Relaxed structures: I-42d CdSnP2(110) on Pm-3m BaZrO3(110)

1 cell of CdSnP2(110) on 2 of BaZrO3(110), with [1-11] along [1-11]; the film is strained by +2.6% and +0.4% in the plane and −1.3% along its normal. The learned potential PET-MAD placed the film on the substrate, for up to three pairs of terminations. DFT then relaxed up to 6 Å on each side of the interface, with the rest of the substrate held and the rest of the film rigid, and the same atoms of each slab alone.

The interface (14 Ba, 11 Cd, 42 O, 22 P, 11 Sn and 14 Zr atoms), relaxed in r2SCAN+rVV10:
114
Lattice="4.1947 5.9322 0 -4.1947 5.9322 0 0 0 56" pbc="T T F"
O -2.095 4.788 6.766
O 2.1 4.788 6.766
O 0.003 2.797 7.708
O 0.003 8.73 7.708
Ba 0.002 0.053 7.76
Zr -2.096 3.191 7.832
Zr 2.099 3.191 7.832
Ba 0.002 5.985 7.76
O -2.096 7.266 9.154
O 2.098 7.266 9.154
O -2.099 4.259 9.48
O 2.096 4.259 9.48
Ba 0.001 2.973 10.81
O 0.001 5.914 10.762
Zr -2.097 5.969 10.764
Zr 2.097 5.969 10.764
Ba 0.001 8.905 10.81
O 0 11.846 10.762
O -2.097 4.449 12.262
O 2.097 4.449 12.262
O -2.097 7.415 12.262
O 2.097 7.415 12.262
Ba 0 0 13.745
Zr -2.097 2.966 13.745
O 0 2.966 13.745
Zr 2.097 2.966 13.745
Ba 0 5.932 13.745
O 0 8.898 13.745
O -2.097 4.449 15.228
O 2.097 4.449 15.228
O -2.097 7.415 15.228
O 2.097 7.415 15.228
O 0 0 16.711
Ba 0 2.966 16.711
Zr -2.097 5.932 16.711
O 0 5.932 16.711
Zr 2.097 5.932 16.711
Ba 0 8.898 16.711
O -2.097 4.449 18.194
O 2.097 4.449 18.194
O -2.097 7.415 18.194
O 2.097 7.415 18.194
Ba 0 0 19.677
Zr -2.097 2.966 19.677
O 0 2.966 19.677
Zr 2.097 2.966 19.677
Ba 0 5.932 19.677
O 0 8.898 19.677
O -2.097 4.449 21.16
O 2.097 4.449 21.16
O -2.097 7.415 21.16
O 2.097 7.415 21.16
O -0.001 0.022 22.635
Ba 0 2.988 22.582
O 0.003 5.922 22.61
Zr 2.095 5.931 22.646
Ba -0.028 8.908 22.608
Zr -2.094 5.963 22.654
O 2.082 4.272 23.928
O -2.169 4.329 24.022
O -2.013 7.212 24.284
O 2.09 7.195 24.325
O -0.014 2.833 25.284
Zr -2.105 3.018 25.478
Zr 2.048 3.065 25.541
O 0.001 8.836 25.492
Ba 0.053 5.978 25.729
Ba 0.002 11.841 25.669
O 2.225 4.628 26.733
O -1.621 4.366 26.955
P 1.215 1.826 28.085
P 1.315 7.852 28.312
Sn -0.794 3.317 28.535
Cd -0.957 9.273 28.543
Sn 1.346 6.371 30.334
Cd -2.808 6.482 30.279
P -0.741 4.961 30.409
P 3.453 4.986 30.434
P 1.388 1.973 32.441
P 1.316 7.885 32.363
Sn -0.737 9.375 32.431
Cd -0.753 3.417 32.464
P 3.487 4.942 34.454
P -0.772 4.956 34.514
Sn -2.84 6.416 34.485
Cd 1.361 6.414 34.477
P 1.326 1.989 36.515
Sn -0.741 3.45 36.542
Cd -0.737 9.379 36.55
P 1.39 7.908 36.574
P -0.708 4.942 38.58
P 3.423 4.956 38.639
Cd -2.834 6.414 38.603
Sn 1.355 6.416 38.611
P 1.326 7.921 40.64
P 1.39 1.976 40.699
Cd -0.737 3.447 40.675
Sn -0.741 9.382 40.668
P 3.487 4.942 42.705
Sn -2.84 6.416 42.736
Cd 1.361 6.414 42.728
P -0.772 4.956 42.765
P 1.324 1.959 44.801
Sn -0.745 3.44 44.776
P 1.396 7.881 44.823
Cd -0.73 9.354 44.763
P -0.715 4.942 46.812
P 3.483 4.953 46.885
Sn 1.379 6.368 46.876
Cd -2.804 6.458 46.992
Cd -0.644 3.034 48.496
Sn -0.833 8.958 48.462
P 1.305 7.752 48.989
P -2.758 7.752 49.258

The strained slab of I-42d CdSnP2(110) alone (11 Cd, 22 P and 11 Sn atoms), relaxed in r2SCAN+rVV10:
44
Lattice="4.1947 5.9322 0 -4.1947 5.9322 0 0 0 34.56" pbc="T T F"
P -2.886 7.764 6.614
P 1.431 7.76 6.911
Sn -0.621 3.022 7.446
Cd -0.813 8.973 7.399
Cd -2.873 6.493 8.893
P -0.761 4.976 8.992
Sn 1.35 6.382 9.009
P 3.441 4.947 9.084
P 1.392 1.971 11.1
Cd -0.753 3.446 11.116
P 1.327 7.887 11.053
Sn -0.728 9.378 11.112
P 3.482 4.95 13.126
Cd 1.356 6.423 13.149
P -0.777 4.964 13.186
Sn -2.845 6.424 13.157
P 1.321 1.998 15.186
Sn -0.746 3.458 15.214
P 1.386 7.917 15.245
Cd -0.741 9.388 15.221
P -0.712 4.95 17.251
P 3.418 4.964 17.311
Cd -2.838 6.423 17.274
Sn 1.35 6.424 17.282
Cd -0.741 3.456 19.347
P 1.321 7.93 19.312
Sn -0.746 9.391 19.339
P 1.386 1.985 19.371
P -0.777 4.964 21.436
P 3.482 4.95 21.377
Sn -2.845 6.424 21.407
Cd 1.356 6.423 21.4
Sn -0.75 3.449 23.448
Cd -0.734 9.363 23.434
P 1.32 1.967 23.473
P 1.392 7.89 23.495
P -0.719 4.95 25.483
Sn 1.375 6.376 25.547
P 3.479 4.962 25.556
Cd -2.808 6.466 25.663
Sn -0.837 8.966 27.134
Cd -0.648 3.043 27.168
P 1.3 7.761 27.66
P -2.763 7.761 27.929
